Relaxed surfaces of SbAsGa2 (Pmn21)

Miller indices refer to the conventional cell with roughly a = 4.2 Å, b = 8.3 Å, c = 5.9 Å. A slab's termination, or an adsorbate's site, needn't be the most stable one. Unless it was free, the lattice is the bulk crystal's, which may come from another functional.

A (010) slab (4 As, 8 Ga and 4 Sb atoms), relaxed in r2SCAN+rVV10:
16
Lattice="4.1577 0 0 0 5.8609 0 0 0 28.7329" pbc="T T F"
Sb 0 5.749 6.845
Ga 2.079 1.201 7.672
Ga 0 4.414 9.163
As 2.079 3.021 9.26
As 0 0.057 11.137
Ga 2.079 1.442 11.176
Ga 0 4.563 13.172
Sb 2.079 2.995 13.3
Sb 0 0.065 15.433
Ga 2.079 1.633 15.561
As 2.079 2.987 17.596
Ga 0 4.372 17.557
As 0 0.091 19.473
Ga 2.079 1.484 19.57
Ga 0 4.132 21.06
Sb 2.079 2.818 21.888

A (100) slab (6 As, 12 Ga and 6 Sb atoms), relaxed in r2SCAN+rVV10:
24
Lattice="5.8609 0 0 0 8.3186 0 0 0 24.6742" pbc="T T F"
Sb 3.005 7.225 6.743
As 3.015 3.208 7.028
Ga 1.882 1.142 7.574
Ga 1.705 5.134 7.679
Ga 4.347 7.16 9.049
Sb 5.741 1.077 9.224
Ga 4.199 3.222 9.192
As 5.744 5.148 9.296
Sb 2.869 7.226 11.24
Ga 1.487 1.145 11.325
As 2.825 3.199 11.27
Ga 1.271 5.122 11.361
Ga 4.202 3.196 13.313
Ga 4.417 7.173 13.35
Sb 5.799 1.093 13.434
As 5.755 5.119 13.404
As 2.813 3.17 15.378
Ga 1.269 5.097 15.482
Sb 2.81 7.242 15.45
Ga 1.417 1.158 15.625
Ga 4.635 3.184 16.995
Ga 4.813 7.177 17.101
As 0.085 5.11 17.646
Sb 0.075 1.094 17.932

A (122) slab (10 As, 20 Ga and 10 Sb atoms), relaxed in r2SCAN+rVV10 with the first 8 atoms held:
40
Lattice="10.1732 0 0 -3.3765 9.5994 0 0 0 22.8365" pbc="T T F"
Ga -0.889 6.849 11.291
Sb 3.398 2.142 11.436
As 0.009 4.565 11.447
Ga 2.498 4.623 11.392
As 6.795 6.83 11.369
Ga 6.013 9.147 11.423
Sb 3.409 9.251 11.384
Ga 6.002 2.16 11.545
Sb 3.347 1.939 6.867
Sb -0.077 4.437 6.943
As 3.278 9.043 7.07
As 6.626 6.775 7.153
Ga 5.802 1.624 7.68
Ga 2.416 4.256 7.725
Ga 5.603 8.881 7.733
Ga -1.189 6.668 7.759
Ga 2.68 0.847 9.216
Ga 2.486 8.039 9.189
Sb 0.059 0.914 9.322
Ga 5.875 5.801 9.298
As 0.005 8.083 9.319
Sb 6.841 3.343 9.353
Ga -0.702 3.449 9.351
As 3.388 5.752 9.372
As 3.449 5.724 13.396
Ga 5.94 5.699 13.441
Ga -0.843 3.423 13.516
As 6.844 3.397 13.484
Sb 0.005 8.085 13.48
Sb -0.005 0.915 13.552
Ga 2.632 8.042 13.597
Ga 2.617 1.005 13.696
Ga 2.361 4.201 14.942
Ga 5.695 1.923 15.046
Ga -1.058 6.404 15.147
Ga 5.662 8.922 15.27
As 3.383 2.155 15.739
As 0.027 4.307 15.655
Sb 6.603 6.556 15.891
Sb 3.168 9.198 15.956

A (110) slab (12 As, 24 Ga and 12 Sb atoms), relaxed in r2SCAN+rVV10 with the first 20 atoms held:
48
Lattice="9.2998 0 0 0 11.7217 0 0 0 25.5054" pbc="T T F"
Ga 2.88 1.562 10.927
Sb 7.393 2.931 10.859
Ga 2.88 7.423 10.927
Sb 7.393 8.792 10.859
As 4.581 0.003 11.777
As 4.581 5.864 11.777
Ga 0.111 4.291 11.867
Ga 0.111 10.152 11.867
Ga 6.401 1.361 12.687
Ga 6.401 7.222 12.687
As 1.931 2.933 12.777
As 1.931 8.794 12.777
Ga 3.631 4.493 13.627
Ga 3.631 10.353 13.627
Sb 8.418 0 13.695
Sb 8.418 5.861 13.695
Ga 1.021 1.562 14.646
Sb 5.535 2.931 14.578
Ga 1.021 7.423 14.646
Sb 5.535 8.792 14.578
Sb 8.58 3.444 7.061
As 6.765 5.379 7.829
As 6.531 11.508 7.95
Ga 4.368 0.744 8.046
Ga 1.49 3.852 8.426
Ga 2.745 10.654 8.616
Ga 8.066 1.458 8.817
As 3.711 2.942 9.001
As 3.872 8.596 8.99
Ga 8.011 6.815 9.262
Sb 0.836 0.098 9.941
Ga 5.535 4.511 9.872
Ga 5.465 10.296 9.872
Sb 1.034 5.894 9.955
As 2.71 0.012 15.445
As 2.866 5.964 15.479
Ga 7.565 4.243 15.702
Ga 7.443 10.252 15.672
Ga 4.824 0.952 16.156
As 0.053 8.815 16.492
As 0.049 2.722 16.58
Ga 4.728 7.296 16.581
Ga 1.095 4.858 16.737
Ga 2.196 9.888 16.947
Ga 8.753 6.608 17.439
Sb 6.401 5.587 17.741
Sb 6.154 11.225 17.849
Sb 4.156 9.179 18.463
